Relaxed structures: Fm-3m VN(100) on Pm-3m HoMg(100)

8 cells of VN(100) on 5 of HoMg(100), with [010] along [012]; the film is strained by +2.6% and +2.6% in the plane and −1.2% along its normal. The learned potential PET-MAD placed the film on the substrate, for up to three pairs of terminations. DFT then relaxed up to 6 Å on each side of the interface, with the rest of the substrate held and the rest of the film rigid, and the same atoms of each slab alone.

The interface (20 Ho, 20 Mg, 48 N and 48 V atoms), relaxed in r2SCAN+rVV10:
136
Lattice="3.7637 7.5273 0 -7.5273 3.7637 0 0 0 40.32" pbc="T T F"
Mg -1.882 1.882 7.228
Mg -5.646 5.645 7.228
Mg -1.882 5.645 7.228
Mg 1.881 5.645 7.228
Mg -1.882 9.409 7.228
Ho -3.766 3.763 9.201
Ho -0.002 3.763 9.201
Ho -3.766 7.527 9.201
Ho -0.002 7.527 9.201
Ho 3.762 7.527 9.201
Mg -1.88 1.881 11.129
Mg -5.644 5.645 11.129
Mg -1.88 5.645 11.129
Mg 1.883 5.645 11.129
Mg -1.88 9.409 11.129
Ho 0 0 13.021
Ho -3.764 3.764 13.021
Ho 0 3.764 13.021
Ho -3.764 7.527 13.021
Ho 0 7.527 13.021
Mg -1.882 1.882 14.903
Mg -5.645 5.646 14.903
Mg -1.882 5.646 14.903
Mg 1.882 5.645 14.903
Mg -1.882 9.409 14.903
Ho -3.744 3.734 16.673
Ho -7.522 3.765 16.728
Ho -0.027 7.558 16.676
Ho 0.027 3.682 16.777
Ho -3.784 7.6 16.78
Mg -1.879 5.644 18.395
Mg -1.978 1.765 18.64
Mg -5.502 5.52 18.614
Mg 1.755 5.757 18.562
Mg -1.79 9.536 18.676
Ho 0.201 3.574 20.5
Ho -3.964 7.756 20.511
Ho -3.257 4.076 20.614
Ho -0.413 7.165 20.597
Ho 3.692 7.541 20.604
N -2.445 2.66 22.621
N -6.234 4.175 22.597
N 2.418 7.208 22.605
N 0.443 3.362 22.697
N -3.411 5.181 22.651
N -0.37 6.269 22.694
N -4.179 8.05 22.699
N -1.29 8.833 22.655
V 1.462 5.522 22.823
V -5.267 5.851 22.807
V -0.793 1.569 22.923
V -1.512 4.511 22.928
V -2.265 6.963 22.942
V -2.969 9.828 22.922
V -4.426 3.214 22.989
V 0.664 8.303 22.97
V 0.574 3.307 24.705
V -6.117 4.316 24.717
N -5.163 6.179 24.749
V 2.3 7.072 24.718
V -4.272 8.127 24.722
N -0.474 1.481 24.8
V -2.349 2.566 24.764
N -4.239 3.336 24.849
N -1.379 4.317 24.82
V -3.369 5.229 24.768
N 1.398 5.211 24.76
V -0.412 6.187 24.78
N -2.369 7.107 24.828
N 0.495 8.076 24.847
V -1.373 8.872 24.823
N -3.289 9.928 24.803
V -0.695 1.377 26.839
N -2.359 2.54 26.792
N 0.498 3.231 26.774
N -6.228 4.259 26.771
V -1.156 4.399 26.844
V 1.206 5.128 26.841
N -3.201 5.301 26.796
N -0.473 6.303 26.801
N 2.38 6.994 26.773
V -2.437 7.357 26.835
N -4.359 8.002 26.78
N -1.313 9.052 26.81
V -3.253 9.709 26.827
V -4.316 3.614 26.856
V -5.148 5.964 26.866
V 0.741 8.171 26.858
N -0.468 1.483 28.79
V -2.35 2.424 28.79
N -4.232 3.365 28.79
V 0.473 3.365 28.79
V -6.114 4.306 28.79
N -1.409 4.306 28.79
V -3.291 5.247 28.79
N 1.414 5.247 28.79
N -5.173 6.188 28.79
V -0.468 6.188 28.79
N -2.35 7.128 28.79
V 2.354 7.128 28.79
V -4.232 8.069 28.79
N 0.473 8.069 28.79
V -1.409 9.01 28.79
N -3.291 9.951 28.79
N -2.341 2.427 30.807
N 0.482 3.368 30.807
N -6.105 4.309 30.807
N -3.282 5.25 30.807
N -0.459 6.191 30.807
N 2.363 7.132 30.807
N -4.223 8.073 30.807
N -1.4 9.014 30.807
V -0.458 1.485 30.885
V -4.222 3.367 30.885
V -1.399 4.308 30.885
V 1.424 5.249 30.885
V -5.163 6.19 30.885
V -2.34 7.131 30.885
V 0.483 8.072 30.885
V -3.281 9.953 30.885
V -2.346 2.426 32.68
V 0.476 3.366 32.68
V -6.11 4.307 32.68
V -3.287 5.248 32.68
V -0.465 6.189 32.68
V 2.358 7.13 32.68
V -4.228 8.071 32.68
V -1.406 9.012 32.68
N -0.461 1.486 32.901
N -4.225 3.367 32.901
N -1.402 4.308 32.901
N 1.421 5.249 32.901
N -5.165 6.19 32.901
N -2.343 7.131 32.901
N 0.48 8.072 32.901
N -3.284 9.954 32.901

The strained slab of Fm-3m VN(100) alone (48 N and 48 V atoms), relaxed in r2SCAN+rVV10:
96
Lattice="3.7637 7.5273 0 -7.5273 3.7637 0 0 0 24" pbc="T T F"
N -2.479 2.697 6.823
N -3.587 5.489 6.812
N 2.075 7.398 6.813
N -6.34 4.509 6.876
N 0.36 3.534 6.994
N -0.782 6.384 6.984
N -4.396 8.405 6.963
N -1.491 9.291 6.997
V -0.694 1.627 7.117
V -4.29 3.582 7.128
V -1.782 4.619 7.136
V 1.393 5.553 7.145
V -5.522 6.256 7.131
V -2.6 7.199 7.149
V 0.309 8.5 7.135
V -3.612 10.333 7.143
V -2.703 2.61 8.913
V -3.35 5.548 8.896
V 2.209 7.228 8.909
N -0.776 1.685 8.975
N -4.457 3.718 8.987
N -1.578 4.446 8.99
V -6.372 4.712 8.968
N 1.137 5.444 9.001
N -5.265 6.468 8.99
N -2.557 7.471 9.005
N 0.304 8.203 8.992
N -3.385 10.24 9.003
V 0.347 3.418 9.072
V -0.836 6.37 9.1
V -4.464 8.477 9.068
V -1.416 9.317 9.089
V -0.493 1.793 10.991
N -2.475 2.697 10.97
V -4.378 3.427 11.004
N 0.255 3.713 11.026
N -6.287 4.474 10.987
V -1.633 4.738 10.995
N -3.541 5.456 10.971
V 1.431 5.548 11.001
V -5.539 6.378 11.003
N -0.527 6.469 11.04
V -2.453 7.167 11.003
N 2.153 7.445 10.969
N -4.382 8.189 11.027
V 0.218 8.499 10.999
N -1.707 9.208 11.035
V -3.664 10.109 11.008
N -0.659 1.722 12.983
V -2.541 2.663 12.983
N -4.422 3.604 12.983
V 0.282 3.604 12.983
V -6.304 4.545 12.983
N -1.6 4.545 12.983
V -3.481 5.486 12.983
N 1.223 5.486 12.983
N -5.363 6.427 12.983
V -0.659 6.427 12.983
N -2.54 7.368 12.983
V 2.164 7.368 12.983
V -4.422 8.309 12.983
N 0.282 8.309 12.983
V -1.6 9.25 12.983
N -3.481 10.191 12.983
N -2.532 2.666 15.001
N 0.291 3.607 15.001
N -6.295 4.548 15.001
N -3.473 5.489 15.001
N -0.65 6.43 15.001
N 2.173 7.371 15.001
N -4.414 8.312 15.001
N -1.591 9.253 15.001
V -0.649 1.724 15.078
V -4.412 3.606 15.078
V -1.59 4.547 15.078
V 1.233 5.488 15.078
V -5.353 6.429 15.078
V -2.531 7.37 15.078
V 0.292 8.311 15.078
V -3.471 10.193 15.078
V -2.537 2.665 16.873
V 0.286 3.606 16.873
V -6.301 4.547 16.873
V -3.478 5.487 16.873
V -0.655 6.428 16.873
V 2.168 7.369 16.873
V -4.419 8.31 16.873
V -1.596 9.251 16.873
N -0.651 1.725 17.094
N -4.415 3.607 17.094
N -1.592 4.548 17.094
N 1.23 5.488 17.094
N -5.356 6.429 17.094
N -2.533 7.37 17.094
N 0.29 8.311 17.094
N -3.474 10.193 17.094

The interface (20 Ho, 20 Mg, 48 N and 48 V atoms), relaxed in r2SCAN+rVV10:
136
Lattice="3.7637 7.5273 0 -7.5273 3.7637 0 0 0 38.4" pbc="T T F"
Ho -0.003 0.002 6.532
Ho -3.767 3.766 6.532
Ho -0.003 3.766 6.532
Ho -3.767 7.53 6.532
Ho -0.003 7.53 6.532
Mg -1.883 1.885 8.387
Mg -5.646 5.649 8.387
Mg -1.883 5.649 8.387
Mg 1.881 5.649 8.387
Mg -1.883 9.412 8.387
Ho -0.005 0.002 10.303
Ho -3.769 3.766 10.303
Ho -0.005 3.766 10.303
Ho -3.769 7.529 10.303
Ho -0.005 7.529 10.303
Mg -1.882 1.882 12.223
Mg -5.645 5.646 12.223
Mg -1.882 5.646 12.223
Mg 1.882 5.645 12.223
Mg -1.882 9.409 12.223
Ho 0 0 14.104
Ho -3.764 3.764 14.104
Ho 0 3.764 14.104
Ho -3.764 7.527 14.104
Ho 0 7.527 14.104
Mg -1.788 2.152 15.994
Mg -1.944 9.31 16.017
Mg -1.911 5.63 16.05
Mg -5.632 5.802 16.134
Mg 1.914 5.175 16.321
Ho 0.159 7.536 17.382
Ho 3.649 7.516 17.44
Ho -3.734 3.824 17.824
Ho 0.067 3.259 19.001
Ho -4.271 7.236 19.23
Mg -1.735 9.046 19.446
Mg -2.474 1.706 19.635
Mg -1.282 5.928 19.638
Mg 1.938 6.367 19.739
Mg -6.115 4.302 19.844
N 0.049 3.113 21.475
N -4.519 7.745 21.544
N -1.714 8.846 21.613
N -2.633 1.989 21.658
N -3.672 5.067 21.696
N -0.862 5.907 21.713
V -0.639 1.313 21.822
V -4.28 3.17 21.838
V -2.026 3.943 21.777
N -6.433 4.053 21.809
V 1.117 4.712 21.83
N 2.06 6.757 21.763
V -0.099 7.77 21.834
V -3.549 9.503 21.811
V -5.591 6.042 21.904
V -2.604 6.99 21.873
V 0.126 3.039 23.63
V -2.702 2.202 23.661
N -1.714 4.02 23.711
N 1.063 4.946 23.743
V 2.143 6.848 23.729
V -4.579 7.837 23.671
N 0.165 7.774 23.736
V -1.751 8.653 23.681
N -0.84 1.212 23.751
N -4.592 3.083 23.751
V -6.585 3.973 23.798
V -3.577 4.919 23.771
N -5.497 5.912 23.797
V -0.864 5.955 23.775
N -2.736 6.828 23.779
N -3.587 9.633 23.751
N -2.666 2.022 25.728
N 0.033 3.027 25.701
N 1.911 6.778 25.742
V -0.053 7.668 25.747
N -4.462 7.847 25.725
N -1.743 8.821 25.731
V -0.748 0.957 25.776
V -4.338 3.17 25.76
V -1.956 3.915 25.771
N -6.336 4.074 25.771
V 1.139 4.71 25.783
N -3.64 5.082 25.766
N -0.778 5.758 25.762
V -5.58 6.173 25.788
V -2.443 6.93 25.773
V -3.69 9.902 25.787
N -0.802 1.198 27.732
V -2.684 2.139 27.732
N -4.566 3.079 27.732
V 0.139 3.079 27.732
V -6.447 4.02 27.732
N -1.743 4.02 27.732
V -3.625 4.961 27.732
N 1.08 4.961 27.732
N -5.507 5.902 27.732
V -0.802 5.902 27.732
N -2.684 6.843 27.732
V 2.021 6.843 27.732
V -4.566 7.784 27.732
N 0.139 7.784 27.732
V -1.743 8.725 27.732
N -3.625 9.666 27.732
N -2.675 2.142 29.749
N 0.148 3.083 29.749
N -6.439 4.024 29.749
N -3.616 4.964 29.749
N -0.793 5.905 29.749
N 2.03 6.846 29.749
N -4.557 7.787 29.749
N -1.734 8.728 29.749
V -0.792 1.2 29.827
V -4.556 3.082 29.827
V -1.733 4.022 29.827
V 1.09 4.963 29.827
V -5.497 5.904 29.827
V -2.674 6.845 29.827
V 0.149 7.786 29.827
V -3.615 9.668 29.827
V -2.68 2.14 31.622
V 0.143 3.081 31.622
V -6.444 4.022 31.622
V -3.621 4.963 31.622
V -0.798 5.904 31.622
V 2.024 6.844 31.622
V -4.562 7.785 31.622
V -1.739 8.726 31.622
N -0.795 1.2 31.843
N -4.558 3.082 31.843
N -1.736 4.023 31.843
N 1.087 4.964 31.843
N -5.499 5.905 31.843
N -2.676 6.845 31.843
N 0.146 7.786 31.843
N -3.617 9.668 31.843
